Relaxed structures: Pnma PtGe(001) on R-3m KLaO2(10-14)

4 cells of PtGe(001) on 3 of KLaO2(10-14), with [010] along [20-2-1]; the film is strained by +1.1% and −3.5% in the plane and +2.1% along its normal. The learned potential PET-MAD placed the film on the substrate, for up to three pairs of terminations. DFT then relaxed up to 6 Å on each side of the interface, with the rest of the substrate held and the rest of the film rigid, and the same atoms of each slab alone.

The interface (32 Ge, 21 K, 21 La, 42 O and 32 Pt atoms), relaxed in r2SCAN+rVV10:
148
Lattice="0 7.5034 0 -11.1099 0 0 0 0 43.2" pbc="T T F"
K -11.106 4.115 6.731
K -7.402 4.115 6.731
K -3.699 4.115 6.731
O -9.26 6.309 6.826
O -5.557 6.309 6.826
O -1.853 6.309 6.826
La -7.407 0.26 6.891
La -3.704 0.26 6.891
La -0.001 0.26 6.891
O -9.259 1.926 7.076
O -5.556 1.926 7.076
O -1.853 1.926 7.076
O -11.108 0.546 9.226
O -7.404 0.546 9.226
O -3.701 0.546 9.226
La -9.261 2.17 9.432
La -5.558 2.17 9.432
La -1.855 2.17 9.432
K -9.257 5.883 9.493
K -5.553 5.883 9.493
K -1.85 5.883 9.493
O -7.408 3.742 9.673
O -3.704 3.742 9.673
O -0.001 3.742 9.673
O -9.258 2.35 11.907
O -5.555 2.35 11.907
O -1.852 2.35 11.907
K -7.407 0.192 12.102
K -3.703 0.192 12.102
K 0 0.192 12.102
La -7.407 3.944 12.102
La -3.703 3.944 12.102
La 0 3.944 12.102
O -9.258 5.538 12.298
O -5.555 5.538 12.298
O -1.852 5.538 12.298
O -7.407 4.178 14.542
O -3.703 4.178 14.542
O 0 4.178 14.542
K -9.258 2.02 14.738
K -5.555 2.02 14.738
K -1.852 2.02 14.738
La -9.258 5.772 14.738
La -5.555 5.772 14.738
La -1.852 5.772 14.738
O -7.407 7.366 14.933
O -3.703 7.366 14.933
O 0 7.366 14.933
O -9.258 6.005 17.177
O -5.555 6.005 17.177
O -1.852 6.005 17.177
La -7.407 0.096 17.373
La -3.703 0.096 17.373
La 0 0.096 17.373
K -7.407 3.848 17.373
K -3.703 3.848 17.373
K 0 3.848 17.373
O -9.258 1.69 17.568
O -5.555 1.69 17.568
O -1.852 1.69 17.568
O -11.096 0.312 19.815
O -7.426 0.308 19.812
O -3.698 0.337 19.792
K -5.563 5.645 19.935
K -1.86 5.65 19.89
La -5.554 1.924 19.996
La -1.853 1.924 19.998
La -9.26 1.838 20.082
K -9.23 5.662 20.141
O -3.699 3.501 20.175
O -11.006 3.488 20.33
O -7.509 3.458 20.364
O -5.539 2.148 22.314
O -1.821 2.202 22.334
O -1.826 5.248 22.397
O -5.574 5.196 22.463
La -3.695 3.779 22.604
K -3.724 7.433 22.605
La -0.177 3.798 22.686
La -7.206 3.702 22.755
K -7.099 7.431 22.813
K -0.356 7.457 22.797
O -9.318 1.966 22.859
O -9.112 5.425 23.088
Ge -9.491 1.823 24.711
Ge -9.155 5.57 24.904
Ge -3.81 1.821 25.274
Ge -3.301 5.591 25.303
Pt -7.925 0.25 25.905
Pt -7.913 3.399 25.891
Pt -10.667 3.795 25.917
Pt -10.652 7.337 25.944
Pt -5.122 3.991 26.125
Pt -5.125 7.172 26.133
Pt -2.357 3.515 26.444
Pt -2.359 0.133 26.46
Ge -6.905 5.582 26.714
Ge -6.204 1.826 26.883
Ge -0.543 1.818 27.096
Ge -0.818 5.57 27.055
Ge -9.437 3.706 28.168
Ge -9.414 7.434 28.167
Ge -3.999 3.725 28.332
Ge -4.004 7.409 28.34
Pt -7.808 1.827 28.868
Pt -2.262 1.822 28.945
Pt -7.846 5.565 28.983
Pt -2.269 5.571 29.006
Pt -10.552 1.812 29.583
Pt -5.041 1.813 29.641
Pt -10.589 5.573 29.584
Pt -5.053 5.563 29.691
Ge -6.737 3.678 30.24
Ge -1.137 3.679 30.242
Ge -6.739 7.459 30.235
Ge -1.141 7.462 30.243
Ge -8.868 1.821 31.375
Ge -3.313 1.821 31.375
Ge -8.868 5.573 31.375
Ge -3.313 5.573 31.375
Pt -10.549 3.683 32.076
Pt -4.994 3.683 32.076
Pt -10.549 7.434 32.076
Pt -4.994 7.434 32.076
Pt -7.769 3.697 32.658
Pt -2.214 3.697 32.658
Pt -7.769 7.449 32.658
Pt -2.214 7.449 32.658
Ge -6.129 1.813 33.378
Ge -0.575 1.813 33.378
Ge -6.129 5.565 33.378
Ge -0.575 5.565 33.378
Ge -9.422 3.697 34.544
Ge -3.867 3.697 34.544
Ge -9.422 7.448 34.544
Ge -3.867 7.448 34.544
Pt -7.793 1.823 35.266
Pt -2.238 1.823 35.266
Pt -7.793 5.575 35.266
Pt -2.238 5.575 35.266
Pt -10.615 1.821 35.628
Pt -5.06 1.821 35.628
Pt -10.615 5.573 35.628
Pt -5.06 5.573 35.628
Ge -6.651 3.697 36.489
Ge -1.096 3.697 36.489
Ge -6.651 7.449 36.489
Ge -1.096 7.449 36.489

The strained slab of Pnma PtGe(001) alone (32 Ge and 32 Pt atoms), relaxed in r2SCAN+rVV10:
64
Lattice="0 7.5034 0 -11.1099 0 0 0 0 25.6" pbc="T T F"
Ge -9.018 1.813 6.998
Ge -3.464 1.813 6.998
Ge -9.551 5.563 7.109
Ge -3.995 5.563 7.109
Pt -10.683 0.23 8.135
Pt -5.128 0.23 8.135
Pt -10.683 3.395 8.135
Pt -5.128 3.395 8.135
Pt -7.973 4.027 8.354
Pt -2.418 4.027 8.354
Pt -7.973 7.102 8.35
Pt -2.418 7.101 8.351
Ge -6.868 1.812 8.806
Ge -1.313 1.812 8.806
Ge -6.115 5.565 9.067
Ge -0.559 5.565 9.068
Ge -9.528 3.639 10.312
Ge -3.973 3.639 10.312
Ge -9.525 7.494 10.311
Ge -3.97 7.494 10.311
Pt -7.865 5.567 10.987
Pt -2.311 5.567 10.988
Pt -7.84 1.817 11.082
Pt -2.285 1.817 11.081
Pt -10.619 5.566 11.61
Pt -5.064 5.566 11.61
Pt -10.617 1.812 11.696
Pt -5.062 1.812 11.696
Ge -6.739 3.71 12.294
Ge -1.184 3.709 12.294
Ge -6.74 7.425 12.294
Ge -1.185 7.425 12.294
Ge -8.904 1.822 13.426
Ge -3.349 1.822 13.426
Ge -8.904 5.573 13.426
Ge -3.349 5.573 13.426
Pt -10.584 3.683 14.128
Pt -5.029 3.683 14.128
Pt -10.584 7.435 14.128
Pt -5.029 7.435 14.128
Pt -7.804 3.697 14.71
Pt -2.249 3.697 14.71
Pt -7.804 7.449 14.71
Pt -2.249 7.449 14.71
Ge -6.165 1.814 15.43
Ge -0.61 1.814 15.43
Ge -6.165 5.565 15.43
Ge -0.61 5.565 15.43
Ge -9.457 3.697 16.596
Ge -3.902 3.697 16.596
Ge -9.457 7.449 16.596
Ge -3.902 7.449 16.596
Pt -7.829 1.823 17.318
Pt -2.274 1.823 17.318
Pt -7.829 5.575 17.318
Pt -2.274 5.575 17.318
Pt -10.65 1.821 17.679
Pt -5.095 1.821 17.679
Pt -10.65 5.573 17.679
Pt -5.095 5.573 17.679
Ge -6.687 3.698 18.541
Ge -1.132 3.698 18.541
Ge -6.687 7.449 18.541
Ge -1.132 7.449 18.541
